Relaxed structures from a DFT study of gaseous NbOF; name: fluorooxoniobium

They can include metastable forms and fragments. An ion may have rearranged or come apart. Learned potentials proposed many of the starting structures.

The neutral form of NbOF (1 F, 1 Nb and 1 O atoms, triplet), relaxed in ωB97X-D3(BJ):
3
pbc="F F F"
Nb -0.415 0.293 -0.341
O -0.677 -1.362 -0.181
F 1.092 1.068 0.522

The cation of NbOF (1 F, 1 Nb and 1 O atoms, charge +1, doublet), relaxed in ωB97X-D3(BJ):
3
pbc="F F F"
Nb -0.441 0.309 -0.317
O -0.635 -1.314 -0.158
F 1.076 1.005 0.475

The anion of NbOF (1 F, 1 Nb and 1 O atoms, charge -1, quartet), relaxed in ωB97X-D3(BJ):
3
pbc="F F F"
Nb -0.32 0.251 -0.274
O -0.91 -1.381 -0.35
F 1.231 1.13 0.624
